Relaxed structures: 6H SiC(0001)B on Fd-3m ZnGa2O4(111)

8 cells of SiC(0001)B on 2 of ZnGa2O4(111), with [11-20] along [1-10]; the film is strained by −4.3% and −4.3% in the plane and +0.9% along its normal. The learned potential PET-MAD placed the film on the substrate, for up to three pairs of terminations. DFT then relaxed up to 6 Å on each side of the interface, with the rest of the substrate held and the rest of the film rigid, and the same atoms of each slab alone.

The interface (72 C, 32 Ga, 64 O, 72 Si and 16 Zn atoms), relaxed in r2SCAN+rVV10:
256
Lattice="-2.9424 5.0964 0 -8.8272 -5.0964 0 0 0 56" pbc="T T F"
Ga -5.886 3.393 7.441
Zn -5.973 -3.449 8.142
Zn -2.861 1.744 8.175
O -2.982 -0.127 8.286
O -7.248 2.604 8.303
O -4.54 2.577 8.294
O -10.18 -2.481 8.504
O -7.443 -2.467 8.46
O -8.798 -0.116 8.462
O -5.845 0.022 8.61
O -0.044 -0.025 8.594
Ga -7.383 -0.867 9.434
Ga -8.789 -3.37 9.453
Ga -10.254 -0.83 9.45
Ga -4.491 -0.826 9.637
Ga -5.906 1.618 9.638
Ga -4.317 4.302 9.666
O -2.935 -1.694 10.485
O -8.808 -1.688 10.591
O -7.503 -4.332 10.73
O -4.504 0.796 10.745
O -5.855 -1.556 10.767
O -7.217 0.804 10.768
O -1.366 0.766 10.769
O -2.961 3.531 10.77
Zn -5.932 -3.425 11.396
Zn -2.898 1.725 11.431
Ga -8.792 -5.076 11.972
Ga -5.921 -0.02 11.998
Zn -8.835 -1.703 12.52
Zn -2.934 -1.694 12.578
O -8.827 -3.553 13.248
O -10.433 -0.772 13.248
O -7.222 -0.772 13.248
O -4.548 -0.772 13.248
O -1.337 -0.772 13.248
O -5.885 1.544 13.248
O -5.885 -3.398 13.358
O -2.942 1.699 13.358
Ga -7.356 -4.247 14.395
Ga -5.885 -1.699 14.395
Ga -7.356 0.849 14.395
Ga -4.414 0.849 14.395
Ga -1.471 0.849 14.395
Ga -2.942 3.398 14.395
O -5.885 0 15.431
O 0 0 15.431
O -7.222 -2.626 15.541
O -4.548 -2.626 15.541
O -8.827 0.155 15.541
O -2.942 0.155 15.541
O -4.279 2.471 15.541
O -1.606 2.471 15.541
Zn -8.827 -1.699 16.197
Zn -2.942 -1.699 16.197
Ga -5.885 -3.398 16.797
Ga -2.942 1.699 16.797
Zn -5.885 0 17.398
Zn 0 0 17.398
O -7.222 -4.169 18.053
O -5.885 -1.854 18.053
O -7.49 0.927 18.053
O -4.279 0.927 18.053
O -1.605 0.927 18.053
O -2.942 3.243 18.053
O -8.827 -1.699 18.163
O -2.942 -1.699 18.163
Ga -7.356 -2.548 19.2
Ga -4.414 -2.548 19.2
Ga -8.827 0 19.2
Ga -2.942 0 19.2
Ga -4.414 2.548 19.2
Ga -1.471 2.548 19.2
O -5.885 -3.398 20.236
O -2.942 1.699 20.236
O -8.827 -3.243 20.346
O -10.164 -0.927 20.346
O -7.49 -0.927 20.346
O -4.279 -0.927 20.346
O -1.605 -0.927 20.346
O -5.885 1.854 20.346
Zn -8.812 -5.088 20.898
Zn -5.888 -0.002 20.961
Ga -2.993 -1.728 21.538
Ga -8.811 -1.69 21.628
Zn -5.882 -3.396 22.244
Zn -2.87 1.74 22.183
O -2.944 -0.139 22.75
O -4.535 2.616 22.749
O -8.746 -5.049 22.899
O -7.484 -2.422 22.889
O -4.228 -2.441 22.898
O -8.782 -0.174 22.889
O -5.822 0.037 22.907
O -10.135 -2.454 23.03
Ga -1.4 -0.808 23.575
Ga -7.24 -0.782 23.977
Ga -4.375 -0.812 23.989
Ga -5.833 1.714 23.989
Ga -8.733 -3.409 24.101
Ga -10.261 -0.763 24.101
O -7.368 -4.254 25.014
O -4.443 0.832 25.015
O -2.713 -1.566 25.058
O -5.817 -1.499 25.094
O -7.149 0.808 25.094
O -8.854 -1.715 25.234
O -1.434 0.617 25.155
O -3.125 3.546 25.155
Zn -5.846 -3.376 25.953
Si -1.475 -0.852 26.003
Zn -2.938 1.701 25.981
Ga -5.672 0.122 26.391
Si -8.861 -1.719 26.926
C -1.528 -0.883 27.798
C -8.87 -3.321 27.895
C -10.253 -0.926 27.895
C -7.468 -0.914 27.918
C -4.547 -0.848 27.913
C -5.949 1.581 27.913
C -8.886 1.664 27.939
C -2.98 1.676 27.941
Si -11.763 0.003 28.38
Si -3.049 -0.03 28.507
Si -7.402 2.521 28.467
Si -4.492 2.47 28.507
Si -7.348 -2.604 28.654
Si -5.978 -0.054 28.71
Si -8.871 0.034 28.654
Si -1.563 2.494 28.66
C -2.99 5.068 30.349
C -2.993 -0.041 30.42
C -7.406 2.519 30.425
C -4.474 2.523 30.42
C -7.405 -2.582 30.501
C -8.88 -0.027 30.501
C -5.962 -0.045 30.533
C -1.527 2.515 30.501
Si -8.879 -1.73 31.136
Si -5.921 -1.75 31.138
Si -10.37 0.808 31.117
Si -7.417 0.843 31.138
Si -4.459 0.822 31.102
Si -1.521 0.799 31.092
Si -5.945 3.362 31.096
Si -3.011 3.378 31.091
C -8.883 -1.732 32.998
C -5.941 -1.732 32.998
C -10.354 0.816 32.998
C -7.412 0.816 32.998
C -4.47 0.816 32.998
C -1.527 0.816 32.998
C -5.941 3.364 32.998
C -2.998 3.364 32.998
Si -7.412 -2.581 33.665
Si -8.883 -0.033 33.665
Si -5.941 -0.033 33.665
Si -2.998 -0.033 33.665
Si -7.412 2.515 33.665
Si -4.469 2.515 33.665
Si -1.527 2.515 33.665
Si -2.998 5.063 33.665
C -7.412 -2.581 35.534
C -4.47 -2.581 35.534
C -8.883 -0.033 35.534
C -5.941 -0.033 35.534
C -2.998 -0.033 35.534
C -0.056 -0.033 35.534
C -4.47 2.516 35.534
C -1.527 2.516 35.534
Si -8.883 -3.43 36.199
Si -5.94 -3.43 36.199
Si -10.354 -0.882 36.199
Si -7.412 -0.882 36.199
Si -4.469 -0.882 36.199
Si -1.527 -0.882 36.199
Si -5.94 1.666 36.199
Si -2.998 1.666 36.199
C -8.883 -3.43 38.067
C -5.941 -3.43 38.067
C -10.354 -0.882 38.067
C -7.412 -0.882 38.067
C -4.47 -0.882 38.067
C -1.527 -0.882 38.067
C -5.941 1.666 38.067
C -2.998 1.666 38.067
Si -7.412 -4.279 38.737
Si -8.883 -1.731 38.737
Si -5.941 -1.731 38.737
Si -2.998 -1.731 38.737
Si -7.412 0.817 38.737
Si -4.469 0.817 38.737
Si -1.527 0.817 38.737
Si -2.998 3.365 38.737
C -8.883 -1.732 40.61
C -5.941 -1.732 40.61
C -10.355 0.816 40.61
C -7.412 0.816 40.61
C -4.47 0.816 40.61
C -1.527 0.816 40.61
C -5.941 3.364 40.61
C -2.999 3.364 40.61
Si -8.883 -3.431 41.277
Si -10.355 -0.883 41.277
Si -7.412 -0.883 41.277
Si -4.47 -0.883 41.277
Si -8.883 1.665 41.277
Si -5.941 1.665 41.277
Si -2.999 1.665 41.277
Si -4.47 4.213 41.277
C -8.883 -3.432 43.146
C -10.354 -0.884 43.146
C -7.412 -0.884 43.146
C -4.47 -0.884 43.146
C -8.883 1.665 43.146
C -5.941 1.665 43.146
C -2.998 1.665 43.146
C -4.47 4.213 43.146
Si -7.412 -2.583 43.811
Si -8.883 -0.034 43.811
Si -5.941 -0.034 43.811
Si -2.999 -0.035 43.811
Si -7.412 2.514 43.811
Si -4.47 2.514 43.811
Si -1.527 2.514 43.811
Si -2.999 5.062 43.811
C -7.411 -2.573 45.7
C -8.873 -0.04 45.699
C -5.949 -0.04 45.699
C -2.988 -0.04 45.699
C -7.411 2.514 45.672
C -4.469 2.524 45.7
C -1.526 2.514 45.672
C -3.007 5.056 45.699
Si -10.354 0.814 46.279
Si -4.469 0.814 46.279
Si -8.905 -1.747 46.373
Si -5.917 -1.747 46.373
Si -7.411 0.841 46.371
Si -1.527 0.841 46.371
Si -5.963 3.349 46.373
Si -2.974 3.349 46.373
C -8.941 -1.766 48.247
C -5.887 -1.764 48.246
C -7.414 0.878 48.242
C -1.529 0.878 48.242
C -5.999 3.331 48.247
C -2.945 3.333 48.246
C -10.355 0.816 48.256
C -4.47 0.816 48.256
Si -7.413 -2.532 48.576
Si -8.841 -0.059 48.578
Si -5.984 -0.057 48.578
Si -2.957 -0.059 48.578
Si -0.099 -0.057 48.578
Si -4.471 2.564 48.576

The strained slab of 6H SiC(0001)B alone (72 C and 72 Si atoms), relaxed in r2SCAN+rVV10:
144
Lattice="-2.9424 5.0964 0 -8.8272 -5.0964 0 0 0 35.84" pbc="T T F"
Si -7.415 0.815 7.181
Si -1.53 0.815 7.181
C -8.958 -3.473 8.071
C -10.357 -0.884 8.108
C -4.473 -0.884 8.108
C -7.415 -0.801 8.07
C -1.53 -0.8 8.07
C -8.814 1.623 8.07
C -6.015 1.623 8.071
C -2.93 1.623 8.071
Si -7.415 -2.582 8.486
Si -4.473 2.514 8.487
Si -4.472 -2.48 8.808
Si -8.974 -0.085 8.808
Si -5.855 -0.085 8.808
Si -3.09 -0.085 8.808
Si -1.53 2.616 8.808
Si -2.913 5.011 8.808
C -7.415 -2.582 10.504
C -4.472 2.514 10.504
C -8.88 -0.03 10.662
C -5.951 -0.031 10.662
C -2.995 -0.03 10.662
C -0.065 -0.03 10.662
C -7.415 2.506 10.662
C -1.53 2.507 10.662
Si -7.415 -4.261 11.274
Si -8.869 -1.743 11.274
Si -5.961 -1.743 11.274
Si -7.415 0.815 11.303
Si -4.473 0.835 11.274
Si -1.53 0.815 11.303
Si -5.926 3.353 11.274
Si -3.019 3.354 11.274
C -7.415 -4.281 13.163
C -8.886 -1.733 13.163
C -5.944 -1.733 13.163
C -3.001 -1.733 13.163
C -7.415 0.815 13.163
C -4.473 0.815 13.163
C -1.53 0.815 13.163
C -3.001 3.363 13.163
Si -7.415 -2.583 13.829
Si -4.472 -2.582 13.829
Si -8.886 -0.034 13.829
Si -5.944 -0.034 13.829
Si -3.001 -0.034 13.829
Si -0.059 -0.034 13.829
Si -4.472 2.514 13.829
Si -1.53 2.514 13.829
C -7.415 -2.582 15.699
C -4.473 -2.582 15.699
C -8.886 -0.034 15.699
C -5.944 -0.034 15.699
C -3.001 -0.034 15.699
C -0.059 -0.034 15.699
C -4.473 2.514 15.699
C -1.53 2.514 15.699
Si -8.886 -3.431 16.364
Si -5.943 -3.431 16.364
Si -10.357 -0.883 16.364
Si -7.415 -0.883 16.364
Si -4.472 -0.883 16.364
Si -1.53 -0.883 16.364
Si -5.943 1.665 16.364
Si -3.001 1.665 16.364
C -8.886 -3.431 18.232
C -5.944 -3.431 18.232
C -10.357 -0.883 18.232
C -7.415 -0.883 18.232
C -4.473 -0.883 18.232
C -1.53 -0.883 18.232
C -5.944 1.665 18.232
C -3.001 1.665 18.232
Si -7.415 -4.281 18.901
Si -8.886 -1.732 18.901
Si -5.944 -1.732 18.901
Si -3.001 -1.732 18.901
Si -7.415 0.816 18.901
Si -4.472 0.816 18.901
Si -1.53 0.816 18.901
Si -3.001 3.364 18.901
C -7.415 -4.281 20.775
C -8.886 -1.733 20.775
C -5.944 -1.733 20.775
C -3.002 -1.733 20.775
C -7.415 0.815 20.775
C -4.473 0.815 20.775
C -1.53 0.815 20.775
C -3.002 3.363 20.775
Si -8.886 -3.432 21.442
Si -5.944 -3.432 21.442
Si -10.358 -0.884 21.442
Si -7.415 -0.884 21.442
Si -4.473 -0.884 21.442
Si -1.531 -0.884 21.442
Si -5.944 1.664 21.442
Si -3.002 1.664 21.442
C -8.886 -3.433 23.311
C -10.357 -0.885 23.311
C -7.415 -0.885 23.311
C -4.473 -0.885 23.311
C -8.886 1.663 23.311
C -5.944 1.663 23.311
C -3.001 1.663 23.311
C -4.473 4.212 23.311
Si -7.415 -2.584 23.976
Si -8.886 -0.036 23.976
Si -5.944 -0.036 23.976
Si -3.002 -0.036 23.976
Si -7.415 2.513 23.976
Si -4.473 2.513 23.976
Si -1.53 2.513 23.976
Si -3.002 5.061 23.976
C -7.414 2.513 25.837
C -1.529 2.513 25.837
C -7.414 -2.574 25.865
C -8.876 -0.041 25.864
C -5.952 -0.041 25.864
C -2.991 -0.041 25.864
C -4.472 2.523 25.865
C -3.01 5.055 25.864
Si -10.357 0.813 26.444
Si -4.472 0.813 26.444
Si -8.908 -1.748 26.538
Si -5.92 -1.748 26.538
Si -7.414 0.84 26.536
Si -1.53 0.84 26.536
Si -5.966 3.348 26.538
Si -2.977 3.348 26.538
C -8.944 -1.767 28.412
C -5.89 -1.765 28.41
C -3.06 -1.767 28.412
C -10.358 0.815 28.421
C -4.473 0.815 28.421
C -7.417 0.877 28.407
C -1.532 0.877 28.407
C -2.948 3.332 28.41
Si -7.416 -2.533 28.741
Si -8.844 -0.06 28.743
Si -5.987 -0.058 28.743
Si -2.96 -0.06 28.743
Si -0.102 -0.058 28.743
Si -4.474 2.563 28.741

The interface (72 C, 32 Ga, 64 O, 72 Si and 16 Zn atoms), relaxed in r2SCAN+rVV10:
256
Lattice="-2.9424 5.0964 0 -8.8272 -5.0964 0 0 0 56" pbc="T T F"
Ga -5.886 3.393 7.439
Zn -5.973 -3.449 8.139
Zn -2.861 1.744 8.173
O -2.982 -0.127 8.283
O -7.248 2.604 8.3
O -4.54 2.577 8.291
O -10.18 -2.481 8.501
O -7.443 -2.467 8.458
O -8.798 -0.116 8.459
O -5.845 0.022 8.607
O -0.044 -0.025 8.591
Ga -7.383 -0.867 9.431
Ga -10.254 -0.83 9.448
Ga -8.789 -3.37 9.45
Ga -4.491 -0.826 9.635
Ga -5.906 1.618 9.635
Ga -4.317 4.302 9.664
O -2.935 -1.694 10.482
O -8.808 -1.688 10.588
O -7.503 -4.332 10.727
O -4.504 0.796 10.742
O -5.855 -1.556 10.764
O -7.217 0.804 10.766
O -1.366 0.766 10.767
O -2.961 3.531 10.768
Zn -5.932 -3.425 11.393
Zn -2.898 1.725 11.429
Ga -8.792 -5.076 11.97
Ga -5.921 -0.02 11.996
Zn -8.835 -1.703 12.517
Zn -2.934 -1.694 12.575
O -8.827 -3.553 13.246
O -10.433 -0.772 13.246
O -7.222 -0.772 13.246
O -4.548 -0.772 13.246
O -1.337 -0.772 13.246
O -5.885 1.544 13.246
O -5.885 -3.398 13.355
O -2.942 1.699 13.355
Ga -7.356 -4.247 14.392
Ga -5.885 -1.699 14.392
Ga -7.356 0.849 14.392
Ga -4.414 0.849 14.392
Ga -1.471 0.849 14.392
Ga -2.942 3.398 14.392
O -5.885 0 15.429
O 0 0 15.429
O -7.222 -2.626 15.539
O -4.548 -2.626 15.539
O -8.827 0.155 15.539
O -2.942 0.155 15.539
O -4.279 2.471 15.539
O -1.606 2.471 15.539
Zn -8.827 -1.699 16.194
Zn -2.942 -1.699 16.194
Ga -5.885 -3.398 16.795
Ga -2.942 1.699 16.795
Zn -5.885 0 17.395
Zn 0 0 17.395
O -7.222 -4.169 18.051
O -5.885 -1.854 18.051
O -7.49 0.927 18.051
O -4.279 0.927 18.051
O -1.605 0.927 18.051
O -2.942 3.243 18.051
O -8.827 -1.699 18.16
O -2.942 -1.699 18.16
Ga -7.356 -2.548 19.197
Ga -4.414 -2.548 19.197
Ga -8.827 0 19.197
Ga -2.942 0 19.197
Ga -4.414 2.548 19.197
Ga -1.471 2.548 19.197
O -5.885 -3.398 20.234
O -2.942 1.699 20.234
O -8.827 -3.243 20.343
O -10.164 -0.927 20.343
O -7.49 -0.927 20.343
O -4.279 -0.927 20.343
O -1.605 -0.927 20.343
O -5.885 1.854 20.343
Zn -5.877 -0.001 20.935
Zn -2.946 5.085 20.912
Ga -8.854 -1.648 21.551
Ga -5.862 3.393 21.602
Zn -8.75 1.64 22.199
Zn -2.967 1.68 22.211
O -7.446 -2.479 22.724
O -10.148 -2.494 22.764
O -5.864 -0.046 22.898
O -7.176 2.618 22.891
O -4.58 2.592 22.873
O -2.908 4.98 22.901
O -8.867 -0.223 22.965
O -2.875 -0.184 22.96
Ga -8.79 -3.504 23.571
Ga -7.316 -0.94 23.925
Ga -4.406 -0.85 23.988
Ga -5.864 1.61 23.96
Ga -4.324 4.205 24.073
Ga -10.299 -0.964 24.18
O -5.862 -1.638 25.021
O -7.242 0.7 25.021
O -2.943 3.378 24.979
O -7.52 -4.177 25.113
O -8.774 -1.977 25.067
O -4.599 0.708 25.15
O -1.212 0.919 25.166
O -5.827 3.405 25.227
Si -8.772 -3.442 26.009
Zn -8.707 1.646 25.95
Zn -3.028 1.734 25.999
Ga -6.057 -0.18 26.304
Si -5.727 3.444 26.917
C -8.685 -3.367 27.796
C -10.129 -0.823 27.869
C -7.109 -0.76 27.916
C -4.198 -0.844 27.886
C -8.672 1.734 27.904
C -5.729 1.809 27.889
C -4.354 4.229 27.892
C -2.799 1.726 27.956
Si -11.602 -0.022 28.422
Si -10.154 -2.471 28.498
Si -7.182 -2.493 28.486
Si -8.684 0.021 28.473
Si -5.674 0.074 28.635
Si -7.271 2.545 28.641
Si -2.771 0.094 28.662
Si -4.204 2.568 28.663
C -10.132 -2.516 30.423
C -7.203 -2.504 30.405
C -11.622 0.042 30.382
C -8.654 0.043 30.419
C -2.78 0.042 30.502
C -5.695 0.058 30.475
C -7.2 2.589 30.489
C -4.247 2.591 30.504
Si -8.669 -3.362 31.077
Si -10.134 -0.806 31.06
Si -7.205 -0.81 31.089
Si -4.243 -0.809 31.137
Si -8.687 1.726 31.098
Si -2.758 1.75 31.127
Si -5.72 1.751 31.137
Si -4.232 4.303 31.115
C -8.663 -3.354 32.984
C -10.134 -0.806 32.984
C -7.191 -0.806 32.984
C -4.249 -0.806 32.984
C -8.663 1.742 32.984
C -5.72 1.742 32.984
C -2.778 1.742 32.984
C -4.249 4.29 32.984
Si -8.662 -1.656 33.649
Si -5.72 -1.656 33.649
Si -10.134 0.893 33.649
Si -7.191 0.893 33.649
Si -4.249 0.893 33.649
Si -1.306 0.893 33.649
Si -5.72 3.441 33.649
Si -2.778 3.441 33.649
C -8.663 -1.655 35.517
C -5.72 -1.655 35.517
C -10.134 0.893 35.517
C -7.191 0.893 35.517
C -4.249 0.893 35.517
C -1.307 0.893 35.517
C -5.72 3.441 35.517
C -2.778 3.441 35.517
Si -10.134 -2.505 36.187
Si -7.191 -2.505 36.187
Si -11.605 0.043 36.187
Si -8.662 0.043 36.187
Si -5.72 0.043 36.187
Si -2.778 0.043 36.187
Si -7.191 2.592 36.187
Si -4.249 2.592 36.187
C -10.134 -2.506 38.06
C -7.192 -2.506 38.06
C -11.605 0.043 38.06
C -8.663 0.043 38.06
C -5.721 0.043 38.06
C -2.778 0.043 38.06
C -7.192 2.591 38.06
C -4.249 2.591 38.06
Si -8.663 -1.656 38.727
Si -5.721 -1.656 38.727
Si -10.134 0.892 38.727
Si -7.192 0.892 38.727
Si -4.249 0.892 38.727
Si -1.307 0.892 38.727
Si -5.721 3.44 38.727
Si -2.778 3.44 38.727
C -8.663 -1.657 40.596
C -5.72 -1.657 40.596
C -10.134 0.891 40.596
C -7.191 0.891 40.596
C -4.249 0.891 40.596
C -1.307 0.891 40.596
C -5.72 3.439 40.596
C -2.778 3.439 40.596
Si -8.663 -3.356 41.261
Si -10.134 -0.808 41.261
Si -7.192 -0.808 41.261
Si -4.249 -0.808 41.261
Si -8.663 1.74 41.261
Si -5.721 1.74 41.261
Si -2.778 1.74 41.261
Si -4.249 4.288 41.261
C -8.662 -3.357 43.129
C -10.133 -0.809 43.129
C -7.191 -0.809 43.129
C -4.249 -0.809 43.129
C -8.662 1.739 43.129
C -5.72 1.739 43.129
C -2.777 1.739 43.129
C -4.249 4.288 43.129
Si -10.133 -2.508 43.799
Si -7.191 -2.508 43.799
Si -11.605 0.04 43.799
Si -8.662 0.04 43.799
Si -5.72 0.041 43.799
Si -2.778 0.04 43.799
Si -7.191 2.589 43.799
Si -4.249 2.589 43.799
C -10.133 -2.507 45.685
C -7.19 -2.512 45.681
C -11.599 0.045 45.68
C -8.666 0.045 45.68
C -5.714 0.045 45.68
C -2.782 0.045 45.68
C -7.191 2.59 45.685
C -4.248 2.585 45.681
Si -7.19 -0.807 46.279
Si -4.248 4.289 46.279
Si -8.652 -3.361 46.362
Si -10.133 -0.797 46.361
Si -4.248 -0.797 46.361
Si -8.671 1.734 46.363
Si -5.709 1.735 46.362
Si -2.787 1.734 46.363
C -8.61 -3.385 48.243
C -10.132 -0.754 48.237
C -7.188 -0.808 48.246
C -4.247 -0.754 48.237
C -8.714 1.708 48.243
C -5.667 1.711 48.243
C -2.83 1.708 48.243
C -4.246 4.288 48.246
Si -8.696 -1.678 48.576
Si -5.681 -1.681 48.576
Si -7.189 0.933 48.573
Si -1.304 0.934 48.573
Si -5.753 3.418 48.576
Si -2.738 3.416 48.576

The strained slab of 6H SiC(0001)B alone (72 C and 72 Si atoms), relaxed in r2SCAN+rVV10:
144
Lattice="-2.9424 5.0964 0 -8.8272 -5.0964 0 0 0 35.84" pbc="T T F"
Si -10.124 -2.498 6.951
Si -5.719 3.443 7.315
C -8.78 -3.305 8.187
C -10.151 -0.931 8.187
C -7.174 -0.795 8.214
C -4.151 -0.824 8.196
C -8.685 1.73 8.225
C -5.688 1.838 8.196
C -4.315 4.253 8.18
C -2.658 1.813 8.262
Si -5.701 0.056 8.645
Si -7.212 -2.501 8.697
Si -11.613 0.04 8.674
Si -8.671 0.025 8.698
Si -2.737 0.148 8.925
Si -7.288 2.537 8.92
Si -4.14 2.576 8.925
Si -10.099 -2.484 9.172
C -7.2 -2.506 10.704
C -11.604 0.045 10.67
C -8.669 0.038 10.704
C -5.698 0.058 10.653
C -2.768 0.054 10.778
C -7.183 2.598 10.776
C -4.236 2.597 10.778
C -10.128 -2.5 10.94
Si -7.187 -0.802 11.337
Si -8.619 -3.371 11.411
Si -10.128 -0.758 11.411
Si -4.262 -0.793 11.393
Si -8.681 1.733 11.373
Si -5.717 1.726 11.393
Si -4.221 4.308 11.4
Si -2.787 1.738 11.46
C -8.656 -3.349 13.28
C -10.128 -0.801 13.28
C -7.185 -0.801 13.28
C -4.243 -0.801 13.28
C -8.656 1.747 13.28
C -5.714 1.747 13.28
C -2.772 1.747 13.28
C -4.243 4.295 13.28
Si -8.656 -1.651 13.945
Si -5.714 -1.651 13.945
Si -10.127 0.897 13.945
Si -7.185 0.898 13.945
Si -4.242 0.897 13.945
Si -1.3 0.898 13.945
Si -5.714 3.446 13.945
Si -2.771 3.446 13.945
C -8.656 -1.65 15.813
C -5.714 -1.65 15.813
C -10.128 0.898 15.813
C -7.185 0.898 15.813
C -4.243 0.898 15.813
C -1.3 0.898 15.813
C -5.714 3.446 15.813
C -2.772 3.446 15.813
Si -10.127 -2.5 16.483
Si -7.185 -2.5 16.483
Si -11.599 0.048 16.483
Si -8.656 0.048 16.483
Si -5.714 0.048 16.483
Si -2.771 0.048 16.483
Si -7.185 2.596 16.483
Si -4.243 2.596 16.483
C -10.128 -2.501 18.356
C -7.186 -2.501 18.356
C -11.599 0.048 18.356
C -8.657 0.048 18.356
C -5.714 0.048 18.356
C -2.772 0.048 18.356
C -7.186 2.596 18.356
C -4.243 2.596 18.356
Si -8.657 -1.652 19.023
Si -5.714 -1.652 19.023
Si -10.128 0.897 19.023
Si -7.186 0.897 19.023
Si -4.243 0.897 19.023
Si -1.301 0.897 19.023
Si -5.714 3.445 19.023
Si -2.772 3.445 19.023
C -8.656 -1.652 20.892
C -5.714 -1.652 20.892
C -10.128 0.896 20.892
C -7.185 0.896 20.892
C -4.243 0.896 20.892
C -1.3 0.896 20.892
C -5.714 3.444 20.892
C -2.772 3.444 20.892
Si -8.657 -3.351 21.557
Si -10.128 -0.803 21.557
Si -7.186 -0.803 21.557
Si -4.243 -0.803 21.557
Si -8.657 1.745 21.557
Si -5.714 1.745 21.557
Si -2.772 1.745 21.557
Si -4.243 4.293 21.557
C -8.656 -3.352 23.425
C -10.127 -0.804 23.425
C -7.185 -0.804 23.425
C -4.242 -0.804 23.425
C -8.656 1.744 23.425
C -5.714 1.744 23.425
C -2.771 1.744 23.425
C -4.242 4.292 23.425
Si -10.127 -2.503 24.095
Si -7.185 -2.503 24.095
Si -11.599 0.045 24.095
Si -8.656 0.045 24.095
Si -5.714 0.045 24.095
Si -2.771 0.045 24.095
Si -7.185 2.594 24.095
Si -4.243 2.594 24.095
C -10.127 -2.502 25.981
C -7.184 -2.507 25.977
C -11.593 0.05 25.976
C -8.66 0.05 25.976
C -2.775 0.05 25.976
C -5.708 0.05 25.976
C -7.185 2.595 25.981
C -4.241 2.59 25.977
Si -7.184 -0.802 26.575
Si -4.242 4.294 26.575
Si -8.645 -3.356 26.658
Si -10.126 -0.792 26.657
Si -4.242 -0.792 26.657
Si -8.665 1.739 26.659
Si -5.703 1.74 26.658
Si -2.78 1.739 26.659
C -8.604 -3.381 28.539
C -7.182 -0.803 28.542
C -10.126 -0.749 28.533
C -4.241 -0.749 28.533
C -8.708 1.713 28.539
C -5.661 1.716 28.539
C -2.823 1.713 28.539
C -4.239 4.293 28.542
Si -8.69 -1.673 28.872
Si -5.675 -1.676 28.872
Si -7.183 0.938 28.869
Si -1.298 0.938 28.869
Si -5.747 3.423 28.872
Si -2.732 3.421 28.872
